Relaxed crystal structures

KLaSiS4 (P21), relaxed in r2SCAN:
{"group": "P2_1", "cell": {"a": 6.621, "b": 6.685, "c": 8.698, "beta": 107.12}, "sites": [["K", "2a", 0.2249, 0, 0.4331], ["La", "2a", 0.2683, 0.0155, 0.948], ["Si", "2a", 0.2847, 0.4906, 0.1859], ["S", "2a", 0.0904, 0.49, 0.3378], ["S", "2a", 0.1047, 0.4604, 0.9393], ["S", "2a", 0.4921, 0.7536, 0.768], ["S", "2a", 0.4777, 0.7502, 0.2192]]}

KAlSiS4 (I222), relaxed in r2SCAN:
{"group": "I222", "cell": {"a": 7.983, "b": 7.965, "c": 5.743}, "sites": [["K", "2a", 0, 0, 0], ["Al", "2d", 0, 0.5, 0], ["Si", "2b", 0.5, 0, 0], ["S", "8k", 0.1471, 0.353, 0.2657]]}

KSiBS4 (I222), relaxed in r2SCAN:
{"group": "I222", "cell": {"a": 7.826, "b": 7.913, "c": 5.378}, "sites": [["K", "2a", 0, 0, 0], ["B", "2d", 0, 0.5, 0], ["Si", "2b", 0.5, 0, 0], ["S", "8k", 0.1388, 0.3647, 0.2262]]}

KAlSiS4 (P4/nbm), relaxed in r2SCAN:
{"group": "P4/nbm", "origin": 1, "cell": {"a": 7.976, "c": 5.722}, "sites": [["K", "2a", 0, 0, 0], ["Al", "2c", 0, 0.5, 0], ["Si", "2d", 0, 0.5, 0.5], ["S", "8m", 0.1472, 0.6472, 0.2642]]}

KAlSiS4 (P422), relaxed in r2SCAN:
{"group": "P422", "cell": {"a": 8.003, "c": 5.742}, "sites": [["K", "1a", 0, 0, 0], ["K", "1d", 0.5, 0.5, 0.5], ["Al", "2e", 0.5, 0, 0], ["Si", "2f", 0.5, 0, 0.5], ["S", "8p", 0.1465, 0.3536, 0.2645]]}
